Relaxed point defects in Hg2CdSe3 (Cc)

Each is one defect in a periodic cell, named by the atoms that it adds and removes. Nearby atoms may have rearranged, and its site needn't be the most stable one. Unless it was free, the lattice is the bulk crystal's, which may come from another functional.

One Se vacancy (Cd8Hg16Se23, charge -2), relaxed in r2SCAN+rVV10:
47
Lattice="6.264 -6.5013 -7.0824 6.264 6.5013 -7.0824 8.7494 -6.5013 7.0808" pbc="T T T"
Hg 15.083 -3.276 -10.59
Hg 11.144 -0.92 -10.484
Se 10.226 1.463 -9.787
Se 9.961 -3.199 -9.719
Se 13.731 -1.143 -9.686
Hg 10.154 1.118 -7.087
Hg 17.55 -3.297 -7.016
Hg 9.967 -3.197 -7.003
Cd 13.724 -1.039 -7.017
Hg 6.253 3.268 -7.001
Hg 13.581 -5.546 -6.949
Se 16.249 -5.451 -6.184
Se 8.776 -0.981 -6.173
Se 8.802 3.301 -6.194
Se 12.52 -3.245 -6.137
Se 8.745 -5.397 -6.05
Hg 12.573 -7.627 -3.792
Cd 16.436 -5.306 -3.542
Hg 8.019 -1.403 -3.48
Cd 12.357 0.956 -3.535
Cd 5.023 1.159 -3.459
Cd 8.817 -5.506 -3.389
Hg 12.38 -3.178 -3.425
Hg 5.722 -2.878 -3.368
Se 15.089 -7.463 -2.715
Se 10.918 -1.118 -2.69
Se 11.355 -9.745 -2.629
Se 11.366 -5.526 -2.629
Se 14.986 -3.261 -2.629
Se 3.772 -1.02 -2.581
Se 7.513 1.131 -2.571
Hg 7.83 -3.988 -1.316
Cd 15.069 -7.586 -0.081
Hg 14.938 -11.875 0.032
Cd 11.205 -1.146 -0.036
Hg 11.248 -5.341 0.119
Cd 3.848 -1.009 0.092
Se 6.395 -1.435 0.682
Se 9.833 -3.242 0.799
Se 10.007 -7.597 0.905
Se 13.797 -5.456 0.943
Se 6.363 -5.301 0.927
Se 13.695 -1.067 0.926
Se 13.812 -9.67 0.963
Hg 9.914 -3.241 3.459
Hg 10.011 -7.583 3.608
Se 8.663 -5.429 4.432

One Se vacancy (Cd8Hg16Se23, charge -1, atomic moments summing to 0.6 μB), relaxed in r2SCAN+rVV10:
47
Lattice="6.264 -6.5013 -7.0824 6.264 6.5013 -7.0824 8.7494 -6.5013 7.0808" pbc="T T T"
Hg 15.075 -3.291 -10.57
Hg 11.119 -0.952 -10.508
Se 9.91 -3.217 -9.755
Se 13.709 -1.126 -9.682
Se 10.211 1.41 -9.741
Hg 17.558 -3.294 -6.985
Hg 9.944 -3.234 -7.045
Cd 13.733 -1.044 -7.015
Hg 10.139 1.09 -7.032
Hg 6.259 3.277 -6.989
Hg 13.6 -5.536 -6.922
Se 16.261 -5.457 -6.184
Se 12.502 -3.24 -6.171
Se 8.8 3.284 -6.17
Se 8.751 -1.033 -6.147
Se 8.744 -5.42 -6.046
Hg 12.524 -7.605 -3.741
Cd 12.419 1.011 -3.589
Cd 16.442 -5.323 -3.542
Hg 12.429 -3.179 -3.468
Cd 4.989 1.142 -3.464
Cd 8.768 -5.491 -3.368
Hg 5.745 -2.962 -3.362
Hg 8.195 -1.378 -3.442
Se 15.059 -7.468 -2.716
Se 10.989 -1.086 -2.733
Se 11.355 -9.754 -2.608
Se 11.304 -5.465 -2.633
Se 14.999 -3.274 -2.622
Se 3.836 -1.09 -2.585
Se 7.479 1.097 -2.563
Hg 7.722 -3.64 -1.252
Cd 15.046 -7.586 -0.079
Cd 11.205 -1.138 -0.07
Hg 14.957 -11.89 0.027
Hg 11.267 -5.335 0.123
Cd 3.848 -1.032 0.095
Se 9.798 -3.242 0.726
Se 6.394 -1.418 0.715
Se 6.396 -5.259 0.842
Se 10.02 -7.591 0.897
Se 13.793 -5.451 0.94
Se 13.682 -1.069 0.913
Se 13.853 -9.685 1.02
Hg 9.84 -3.247 3.442
Hg 10.057 -7.634 3.585
Se 8.698 -5.468 4.42

One Hg vacancy (Cd8Hg15Se24, charge -2), relaxed in r2SCAN+rVV10:
47
Lattice="6.264 -6.5013 -7.0824 6.264 6.5013 -7.0824 8.7494 -6.5013 7.0808" pbc="T T T"
Hg 11.186 -1.105 -10.842
Hg 15.02 -3.201 -10.611
Se 13.745 -1.029 -9.771
Se 10.046 -3.24 -9.736
Se 10.062 1.103 -9.749
Cd 13.795 -1.079 -7.134
Hg 9.947 1.09 -7.072
Hg 13.747 -5.401 -7.044
Hg 9.938 -3.441 -7.001
Se 8.517 -5.481 -6.296
Se 16.296 -5.432 -6.207
Se 12.513 -3.205 -6.195
Se 8.764 -1.124 -6.219
Se 12.529 1.058 -6.193
Se 8.753 3.293 -6.216
Cd 8.794 -5.427 -3.699
Hg 4.95 -3.187 -3.748
Cd 4.988 1.086 -3.554
Hg 12.52 -7.618 -3.472
Cd 16.31 -5.422 -3.55
Hg 12.551 -3.22 -3.487
Hg 8.734 -1.123 -3.53
Cd 12.651 1.094 -3.535
Se 11.253 -5.409 -2.657
Se 7.5 -3.31 -2.687
Se 3.749 -1.076 -2.659
Se 7.507 1.091 -2.663
Se 11.277 -9.804 -2.624
Se 15.065 -7.581 -2.644
Se 15.07 -3.274 -2.626
Se 11.278 -1.031 -2.647
Cd 14.959 -7.719 0.031
Hg 7.526 -3.269 -0.015
Cd 11.425 -1.057 0.034
Cd 3.728 -0.993 0.022
Hg 11.469 -9.76 0.126
Hg 11.236 -5.416 0.057
Hg 14.863 -3.102 0.115
Se 13.93 -0.753 0.746
Se 13.977 -10.048 0.759
Se 10.02 -7.633 0.898
Se 13.807 -5.457 0.865
Se 10.061 -3.182 0.897
Se 6.249 -1.101 0.895
Hg 9.869 -7.444 3.606
Hg 9.94 -3.405 3.603
Se 8.726 -5.404 4.729

One Cd vacancy (Cd7Hg16Se24, charge -2), relaxed in r2SCAN+rVV10:
47
Lattice="6.264 -6.5013 -7.0824 6.264 6.5013 -7.0824 8.7494 -6.5013 7.0808" pbc="T T T"
Hg 14.9 -3.07 -10.497
Hg 11.447 -1.095 -10.487
Se 13.948 -0.733 -9.839
Se 10.051 -3.25 -9.738
Se 10.015 1.081 -9.741
Cd 13.771 -1.079 -7.243
Hg 13.667 -5.41 -7.056
Cd 6.297 -1.116 -7.076
Hg 6.436 -5.421 -6.981
Hg 9.938 -3.423 -7.029
Hg 9.981 1.079 -7.041
Hg 6.274 3.277 -7.023
Se 16.257 -5.448 -6.22
Se 12.53 -3.179 -6.201
Se 8.783 -1.126 -6.171
Se 12.547 1.064 -6.21
Se 8.801 3.293 -6.161
Se 8.813 -5.476 -5.907
Cd 16.281 -5.418 -3.568
Cd 5.018 1.084 -3.56
Cd 12.511 1.07 -3.565
Hg 12.433 -3.368 -3.457
Hg 12.419 -7.462 -3.436
Hg 5.179 -3.26 -3.427
Hg 8.599 -1.248 -3.429
Se 10.957 -5.41 -2.795
Se 7.694 -3.614 -2.785
Se 11.263 -9.773 -2.683
Se 15.008 -7.565 -2.659
Se 15.01 -3.275 -2.655
Se 3.783 -1.093 -2.669
Se 11.245 -1.075 -2.68
Se 7.532 1.091 -2.683
Hg 11.259 -5.4 -0.187
Hg 7.458 -3.241 -0.201
Hg 11.264 -9.754 0.003
Cd 11.278 -1.1 -0.031
Cd 3.72 -0.992 -0.004
Se 10 -3.249 0.846
Se 13.783 -9.762 0.909
Se 10.001 -7.565 0.853
Se 13.761 -5.449 0.86
Se 6.249 -1.135 0.895
Se 13.752 -1.058 0.923
Hg 9.974 -7.585 3.533
Hg 10.001 -3.246 3.517
Se 8.747 -5.409 4.456

One interstitial Se atom (Cd8Hg16Se25, charge -2), relaxed in r2SCAN+rVV10:
49
Lattice="6.264 -6.5013 -7.0824 6.264 6.5013 -7.0824 8.7494 -6.5013 7.0808" pbc="T T T"
Hg 11.198 -1.04 -10.697
Hg 15.213 -3.242 -10.511
Se 9.972 -3.233 -9.802
Se 9.942 1.105 -9.776
Se 13.571 -1.048 -9.624
Hg 13.855 -5.325 -7.174
Hg 9.96 -3.306 -7.129
Hg 9.989 1.173 -7.078
Cd 6.308 -1.065 -7.008
Cd 13.633 -0.979 -7.036
Hg 17.529 -3.236 -6.713
Se 8.541 3.208 -6.458
Se 8.672 -5.408 -6.345
Se 12.493 -3.22 -6.263
Se 8.82 -1.074 -6.237
Se 16.283 -5.467 -6.088
Se 10.279 -7.823 -4.454
Cd 8.936 -5.669 -3.605
Hg 12.314 -3.194 -3.631
Hg 8.623 -1.089 -3.568
Cd 12.546 1.006 -3.573
Cd 5.035 1.183 -3.566
Hg 16.159 -9.784 -3.452
Cd 16.181 -5.36 -3.478
Hg 5.121 -3.311 -3.391
Hg 12.545 -7.736 -3.265
Se 14.906 -3.179 -2.854
Se 7.683 -3.431 -2.81
Se 7.559 1.201 -2.78
Se 3.91 -1.044 -2.684
Se 11.161 -1.035 -2.669
Se 15.022 -7.552 -2.578
Se 11.362 -5.262 -2.426
Se 11.505 -10.096 -2.192
Hg 14.855 -3.32 -0.222
Hg 7.63 -3.192 -0.176
Hg 14.903 -11.844 -0.034
Cd 3.806 -1.135 -0.038
Cd 11.255 -1.047 -0.036
Hg 11.183 -5.365 0.168
Se 6.486 -1.025 0.574
Se 13.737 -1.092 0.799
Se 9.907 -7.551 0.917
Se 13.744 -5.455 0.904
Se 6.245 -5.272 0.893
Se 13.835 -9.681 1.015
Se 10.033 -3.155 0.977
Hg 10.174 -7.625 3.589
Se 8.772 -5.515 4.386

One interstitial Hg atom (Cd8Hg17Se24, charge +2), loosely relaxed in r2SCAN+rVV10:
49
Lattice="6.264 -6.5013 -7.0824 6.264 6.5013 -7.0824 8.7494 -6.5013 7.0808" pbc="T T T"
Hg 14.706 -2.958 -10.872
Hg 11.163 -1.018 -10.583
Se 10.128 -3.293 -9.764
Se 9.915 1.138 -9.759
Se 13.693 -0.895 -9.716
Hg 13.731 -5.185 -7.317
Hg 9.946 -3.268 -7.122
Cd 13.694 -1.063 -7.085
Hg 9.862 1.06 -7.105
Cd 6.369 -1.096 -6.955
Hg 17.465 -3.412 -6.944
Se 8.796 3.354 -6.35
Se 16.15 -5.542 -6.216
Se 8.764 -5.447 -6.212
Se 12.466 -3.208 -6.192
Se 12.397 1.032 -6.175
Se 8.827 -1.117 -6.102
Hg 11.851 -6.586 -4.524
Cd 8.647 -5.258 -3.578
Cd 16.205 -5.269 -3.63
Cd 5.12 1.097 -3.627
Cd 12.451 1.064 -3.55
Hg 4.838 -3.179 -3.534
Hg 12.433 -3.201 -3.521
Hg 8.747 -1.123 -3.421
Se 3.647 -0.941 -2.865
Se 7.621 1.205 -2.837
Hg 13.112 -8.549 -2.665
Se 14.942 -3.224 -2.671
Se 11.028 -9.881 -2.618
Se 15.364 -7.587 -2.554
Se 7.367 -3.19 -2.63
Se 11.248 -1.054 -2.614
Se 11.12 -5.322 -2.526
Cd 3.693 -1.011 -0.269
Hg 14.986 -11.888 0.024
Hg 7.58 -3.535 0.01
Hg 14.989 -3.129 -0.017
Cd 11.291 -1.089 0
Hg 11.32 -5.538 0.394
Se 6.292 -1.088 0.418
Se 9.935 -7.673 0.817
Se 13.866 -5.395 0.81
Se 10.052 -3.265 0.836
Se 13.742 -9.712 0.864
Se 13.739 -1.031 0.914
Hg 9.813 -7.55 3.474
Hg 10.158 -3.402 3.49
Se 8.677 -5.365 4.422

One interstitial Cd atom (Cd9Hg16Se24, charge +2), relaxed in r2SCAN+rVV10:
49
Lattice="6.264 -6.5013 -7.0824 6.264 6.5013 -7.0824 8.7494 -6.5013 7.0808" pbc="T T T"
Hg 14.845 -3.235 -10.468
Hg 11.238 -1.122 -10.54
Se 10.039 1.109 -9.805
Se 10.041 -3.301 -9.748
Se 13.77 -0.989 -9.719
Hg 9.814 1.019 -7.202
Hg 6.262 -5.446 -7.063
Hg 13.797 -5.18 -7.134
Hg 9.958 -3.266 -7.108
Cd 13.78 -1.152 -7.1
Cd 6.308 -1.096 -7.116
Hg 17.518 -3.276 -6.719
Se 16.263 -5.506 -6.228
Se 8.774 -5.434 -6.2
Se 8.762 -1.116 -6.159
Se 12.501 1.074 -6.209
Se 8.715 3.312 -6.21
Se 12.463 -3.197 -6.146
Cd 16.3 -5.461 -3.59
Cd 8.803 -5.404 -3.583
Hg 5.002 -3.208 -3.568
Cd 5.027 1.086 -3.567
Hg 16.273 -9.768 -3.519
Hg 12.59 -3.27 -3.467
Hg 8.807 -1.155 -3.487
Cd 12.579 0.999 -3.486
Hg 12.564 -7.502 -3.376
Se 15.077 -7.583 -2.66
Se 7.509 -3.297 -2.697
Se 15.114 -3.285 -2.701
Se 3.768 -1.055 -2.72
Se 7.508 1.004 -2.667
Se 11.272 -9.796 -2.597
Se 11.253 -5.385 -2.636
Se 11.306 -1.11 -2.648
Hg 14.71 -3.256 -0.119
Hg 7.669 -3.248 -0.082
Cd 3.737 -0.999 -0.12
Hg 11.286 -5.415 0.032
Cd 11.329 -1.108 -0.024
Se 13.813 -9.74 0.849
Se 9.987 -7.56 0.868
Se 13.804 -5.482 0.883
Se 10.087 -3.234 0.905
Se 6.285 -1.059 0.872
Se 13.781 -1.075 0.937
Cd 4.959 -3.221 1.802
Hg 9.989 -7.548 3.543
Se 8.776 -5.411 4.445

Hg in place of one Se atom (Cd8Hg17Se23, charge -2), relaxed in r2SCAN+rVV10:
48
Lattice="6.264 -6.5013 -7.0824 6.264 6.5013 -7.0824 8.7494 -6.5013 7.0808" pbc="T T T"
Hg 15.038 -3.115 -10.737
Hg 11.154 -1.091 -10.357
Se 13.805 -1.037 -9.666
Se 10.155 -3.374 -9.58
Se 10.088 1.169 -9.599
Hg 13.776 -5.269 -7.056
Hg 8.577 -2.825 -7.06
Hg 8.648 0.636 -7.055
Hg 6.336 -5.489 -6.995
Cd 13.818 -1.069 -6.994
Hg 6.366 3.329 -7.004
Se 12.385 -3.193 -6.302
Se 8.924 3.292 -6.271
Se 8.896 -5.467 -6.244
Se 16.33 -5.385 -6.213
Se 12.359 1.011 -6.249
Hg 10.321 -1.14 -5.509
Hg 12.466 -7.605 -3.678
Hg 5.027 -3.31 -3.671
Hg 12.6 -3.231 -3.674
Cd 5.091 1.102 -3.661
Cd 8.816 -5.477 -3.633
Cd 16.418 -5.386 -3.562
Cd 12.591 1.061 -3.626
Hg 16.465 -9.756 -3.491
Hg 8.876 -1.106 -3.08
Se 15.033 -7.559 -2.9
Se 11.311 -9.789 -2.712
Se 11.318 -5.402 -2.713
Se 7.574 -3.324 -2.668
Se 3.877 -1.065 -2.739
Se 7.595 1.141 -2.702
Se 15.086 -3.272 -2.642
Se 11.516 -1.077 -2.395
Cd 15.202 -7.561 -0.232
Cd 3.864 -1.071 -0.083
Hg 11.318 -9.726 -0.034
Hg 11.322 -5.413 -0.034
Hg 7.491 -3.429 0.069
Cd 11.354 -1.095 0.229
Se 6.375 -1.084 0.745
Se 13.843 -9.683 0.755
Se 13.85 -5.462 0.779
Se 10.064 -7.574 0.898
Se 10.052 -3.283 0.892
Se 13.837 -1.09 1.077
Hg 10.057 -7.572 3.608
Se 8.797 -5.392 4.445

Hg in place of one Se atom (Cd8Hg17Se23, charge -4), loosely relaxed in r2SCAN+rVV10:
48
Lattice="6.264 -6.5013 -7.0824 6.264 6.5013 -7.0824 8.7494 -6.5013 7.0808" pbc="T T T"
Hg 11.164 -0.834 -10.498
Hg 14.309 -3.348 -10.413
Se 10.008 1.398 -9.878
Se 10.325 -3.282 -9.746
Se 13.801 -0.903 -9.702
Hg 17.42 -3.294 -7.172
Hg 10 1.167 -7.232
Hg 9.822 -3.131 -7.116
Hg 6.306 3.255 -7.073
Hg 13.428 -5.35 -7.002
Cd 13.666 -0.936 -6.957
Se 8.747 -5.526 -6.405
Se 8.664 -0.91 -6.277
Se 16.112 -5.421 -6.182
Se 12.401 -3.113 -6.113
Se 12.434 1.245 -6.111
Se 8.746 3.29 -6.097
Hg 9.061 -2.729 -4.011
Cd 9.121 -5.495 -3.751
Hg 16.604 -9.703 -3.572
Hg 12.499 -7.846 -3.579
Cd 16.249 -5.395 -3.53
Hg 6.044 -3.079 -3.469
Cd 5.143 0.878 -3.468
Cd 12.504 1.203 -3.489
Hg 12.35 -3.129 -3.309
Se 3.731 -1.235 -2.795
Se 10.959 -9.786 -2.727
Se 15.057 -7.62 -2.722
Se 14.98 -3.22 -2.666
Se 11.253 -0.892 -2.566
Se 7.629 0.718 -2.587
Se 11.504 -5.542 -2.548
Hg 7.726 -4.557 -1.407
Hg 8.064 -1.802 -1.398
Cd 3.766 -1.201 -0.171
Cd 14.936 -7.587 -0.092
Hg 14.845 -11.794 0.064
Cd 11.227 -1.07 0.065
Hg 11.159 -5.303 0.153
Se 13.601 -9.642 0.871
Se 9.927 -7.572 0.916
Se 13.751 -5.415 0.934
Se 6.185 -1.193 0.884
Se 13.743 -1.069 0.936
Se 9.883 -3.174 0.953
Hg 9.949 -7.443 3.665
Se 8.75 -5.22 4.449

Hg in place of one Se atom (Cd8Hg17Se23, charge -1, atomic moments summing to 0.7 μB), relaxed in r2SCAN+rVV10:
48
Lattice="6.264 -6.5013 -7.0824 6.264 6.5013 -7.0824 8.7494 -6.5013 7.0808" pbc="T T T"
Hg 15.057 -3.086 -10.707
Hg 11.154 -1.09 -10.433
Se 13.777 -1.03 -9.671
Se 10.115 -3.336 -9.582
Se 10.079 1.156 -9.625
Cd 6.519 -1.056 -7.257
Hg 13.716 -5.299 -7.059
Hg 8.703 0.727 -7.083
Hg 6.315 -5.53 -6.992
Hg 8.691 -2.922 -7.018
Cd 13.855 -1.092 -7.007
Hg 6.349 3.358 -6.982
Se 16.3 -5.365 -6.251
Se 12.378 -3.172 -6.277
Se 8.861 -5.526 -6.214
Se 12.367 0.963 -6.229
Se 8.899 3.337 -6.244
Hg 10.312 -1.107 -5.606
Hg 12.674 -3.31 -3.657
Hg 12.523 -7.601 -3.561
Cd 8.837 -5.484 -3.601
Cd 16.419 -5.385 -3.607
Hg 5.006 -3.28 -3.637
Cd 5.072 1.118 -3.628
Cd 12.622 1.101 -3.61
Hg 8.793 -1.094 -3.061
Se 15.1 -7.564 -2.834
Se 11.319 -9.785 -2.688
Se 11.327 -5.404 -2.677
Se 7.562 -3.338 -2.67
Se 3.863 -1.049 -2.729
Se 7.583 1.172 -2.7
Se 15.119 -3.275 -2.623
Se 11.444 -1.091 -2.563
Cd 3.888 -1.076 -0.09
Hg 11.387 -9.739 -0.009
Hg 11.363 -5.416 0.011
Hg 7.419 -3.405 0.055
Cd 11.24 -1.091 0.089
Se 13.92 -9.676 0.781
Se 13.893 -5.463 0.81
Se 10.009 -3.297 0.842
Se 6.364 -1.086 0.834
Se 10.098 -7.59 0.887
Se 13.714 -1.094 1
Hg 10.188 -3.274 3.515
Hg 10.042 -7.569 3.58
Se 8.812 -5.392 4.455

Cd in place of one Se atom (Cd9Hg16Se23, charge +4), relaxed in r2SCAN+rVV10:
48
Lattice="6.264 -6.5013 -7.0824 6.264 6.5013 -7.0824 8.7494 -6.5013 7.0808" pbc="T T T"
Hg 11.334 -1.134 -10.666
Hg 15.145 -3.219 -10.502
Se 9.981 -3.242 -9.89
Se 13.814 -1.034 -9.883
Se 10.01 1.027 -9.884
Hg 10.281 -3.822 -7.42
Hg 10.161 1.651 -7.422
Cd 13.878 -1.123 -7.31
Hg 13.785 -5.709 -7.119
Hg 17.552 -3.281 -7.003
Se 8.673 -5.404 -6.204
Se 16.223 -5.413 -6.224
Se 12.57 -3.266 -6.214
Se 12.48 1.001 -6.223
Se 8.683 3.24 -6.102
Cd 11.403 -1.183 -5.194
Cd 8.796 -5.361 -3.596
Cd 16.241 -5.327 -3.589
Cd 4.966 1.066 -3.608
Hg 16.139 -9.807 -3.467
Hg 12.581 -7.539 -3.514
Hg 4.85 -3.17 -3.519
Cd 12.519 1.242 -3.474
Hg 12.651 -3.457 -3.229
Hg 8.571 -1.1 -2.871
Se 15.091 -7.519 -2.719
Se 15.128 -3.149 -2.693
Se 7.442 1.197 -2.665
Se 11.323 -9.673 -2.589
Se 11.206 -5.462 -2.627
Se 7.396 -3.359 -2.639
Se 11.228 -1.051 -2.597
Se 3.73 -1.011 -2.619
Cd 14.436 -7.581 -0.248
Hg 14.911 -11.93 -0.052
Hg 14.98 -3.247 -0.065
Hg 11.222 -5.401 0.048
Hg 7.55 -3.056 -0.002
Cd 3.558 -1.104 0.005
Cd 11.235 -1.102 0.257
Se 10.001 -7.6 0.807
Se 13.753 -1.101 0.841
Se 13.796 -9.761 0.92
Se 13.752 -5.382 0.86
Se 9.964 -3.272 0.926
Se 6.062 -1.123 0.92
Hg 10.061 -7.488 3.406
Se 8.712 -5.473 4.407

Cd in place of one Se atom (Cd9Hg16Se23, charge -2), relaxed in r2SCAN+rVV10:
48
Lattice="6.264 -6.5013 -7.0824 6.264 6.5013 -7.0824 8.7494 -6.5013 7.0808" pbc="T T T"
Hg 14.841 -3.175 -10.573
Hg 11.011 -1.069 -10.613
Se 10.176 1.335 -9.869
Se 10.035 -3.337 -9.744
Se 13.708 -0.9 -9.743
Hg 17.443 -3.213 -7.163
Hg 9.92 1.024 -7.211
Hg 13.64 -5.354 -7.096
Cd 13.797 -1 -7.054
Hg 6.346 3.26 -7.073
Hg 9.914 -3.109 -7.047
Se 8.838 -5.546 -6.491
Se 16.259 -5.399 -6.225
Se 12.498 -3.143 -6.183
Se 8.852 3.303 -6.225
Se 8.716 -1.001 -6.051
Se 12.446 1.038 -6.038
Hg 7.284 -3.145 -4.568
Cd 8.912 -5.489 -3.852
Cd 16.354 -5.226 -3.601
Hg 16.199 -9.744 -3.452
Hg 12.444 -2.984 -3.481
Cd 5.071 0.989 -3.512
Hg 12.48 -7.497 -3.366
Cd 12.397 0.972 -3.4
Se 4.096 -1.381 -2.872
Se 11.242 -9.733 -2.721
Se 15.109 -7.413 -2.74
Se 15.016 -3.151 -2.686
Se 7.591 1.03 -2.68
Se 11.223 -5.267 -2.631
Se 10.925 -1.051 -2.627
Cd 6.563 -4.624 -2.284
Hg 7.826 -1.63 -2.256
Cd 3.924 -1.184 -0.267
Cd 15.056 -7.515 -0.112
Hg 14.891 -11.774 -0.039
Hg 7.438 -3.294 -0.041
Cd 11.298 -1.055 -0.029
Hg 11.195 -5.333 0.097
Se 13.725 -9.606 0.841
Se 10.015 -7.55 0.938
Se 13.771 -5.386 0.874
Se 13.79 -1.051 0.867
Se 9.98 -3.153 0.954
Se 6.246 -1.038 1.031
Hg 10.319 -7.549 3.708
Se 8.736 -5.491 4.364

Cd in place of one Se atom (Cd9Hg16Se23, charge -4), loosely relaxed in r2SCAN+rVV10:
48
Lattice="6.264 -6.5013 -7.0824 6.264 6.5013 -7.0824 8.7494 -6.5013 7.0808" pbc="T T T"
Hg 14.553 -3.285 -10.362
Hg 11.31 -0.955 -10.422
Se 9.945 1.222 -9.856
Se 10.231 -3.288 -9.691
Se 13.856 -0.755 -9.714
Hg 17.286 -3.257 -7.185
Hg 9.979 1.26 -7.188
Hg 13.498 -5.459 -7.102
Hg 6.39 -5.403 -7.066
Cd 13.693 -1.058 -7.09
Hg 9.878 -3.285 -7.019
Hg 6.318 3.3 -7.023
Se 8.761 -0.957 -6.36
Se 16.139 -5.447 -6.213
Se 12.495 -3.22 -6.126
Se 12.431 1.017 -6.059
Se 8.786 3.36 -6.107
Se 8.814 -5.488 -6.035
Hg 5.724 -3.644 -3.943
Hg 9.348 -2.329 -3.879
Hg 12.259 -7.502 -3.575
Cd 16.206 -5.429 -3.57
Cd 5.045 0.966 -3.5
Hg 16.45 -9.601 -3.421
Cd 12.618 1.262 -3.443
Hg 12.425 -3.235 -3.338
Cd 8.213 -4.718 -3.088
Se 11.084 -9.736 -2.745
Se 14.909 -7.55 -2.724
Se 3.845 -1.265 -2.734
Se 7.555 0.701 -2.671
Se 11.07 -5.38 -2.608
Se 14.999 -3.262 -2.634
Se 11.444 -0.89 -2.517
Cd 7.009 -1.855 -2.294
Hg 7.705 -3.709 -0.44
Cd 15.022 -7.612 -0.084
Cd 3.777 -1.039 -0.087
Hg 11.307 -5.364 0.033
Cd 11.302 -1.057 0.088
Se 13.627 -9.751 0.542
Se 9.946 -7.54 0.904
Se 13.828 -5.441 0.91
Se 6.248 -1.247 0.899
Se 10.103 -3.206 1.018
Se 13.802 -1.036 0.987
Hg 10.078 -7.577 3.629
Se 8.881 -5.33 4.411

Cd in place of one Se atom (Cd9Hg16Se23, charge -1, atomic moments summing to 0.6 μB), relaxed in r2SCAN+rVV10:
48
Lattice="6.264 -6.5013 -7.0824 6.264 6.5013 -7.0824 8.7494 -6.5013 7.0808" pbc="T T T"
Hg 14.994 -3.158 -10.559
Hg 10.988 -1.09 -10.631
Se 10.011 -3.365 -9.775
Se 13.685 -0.942 -9.749
Se 10.098 1.22 -9.664
Hg 13.694 -5.305 -7.111
Hg 9.96 -3.159 -7.103
Hg 17.462 -3.207 -7.1
Cd 13.804 -1.024 -7.068
Hg 9.757 1.001 -6.969
Hg 6.275 3.257 -7.037
Se 8.817 -5.55 -6.466
Se 16.282 -5.41 -6.229
Se 12.498 -3.134 -6.178
Se 12.461 1.12 -6.205
Se 8.809 3.353 -6.197
Se 8.646 -1.17 -5.984
Hg 7.217 -3.229 -4.456
Cd 8.879 -5.528 -3.825
Cd 16.346 -5.219 -3.607
Hg 16.184 -9.735 -3.486
Hg 12.48 -2.985 -3.472
Cd 5.049 0.958 -3.527
Cd 12.45 1.023 -3.518
Hg 12.475 -7.454 -3.399
Se 4.106 -1.421 -2.873
Se 15.097 -7.416 -2.766
Se 11.319 -9.72 -2.688
Se 11.208 -5.244 -2.651
Se 15.033 -3.146 -2.66
Se 10.978 -0.994 -2.717
Se 7.568 1.114 -2.697
Cd 6.439 -4.662 -2.21
Hg 7.976 -1.544 -2.239
Cd 3.902 -1.16 -0.284
Hg 14.915 -11.787 -0.092
Cd 15.036 -7.552 -0.149
Cd 11.316 -1.039 -0.11
Hg 7.488 -3.149 -0.012
Hg 11.208 -5.353 0.061
Se 13.76 -9.641 0.868
Se 10.012 -7.542 0.933
Se 13.772 -5.426 0.863
Se 10.023 -3.144 0.91
Se 13.775 -1.026 0.867
Se 6.224 -0.968 1.005
Hg 10.334 -7.565 3.695
Se 8.747 -5.493 4.319
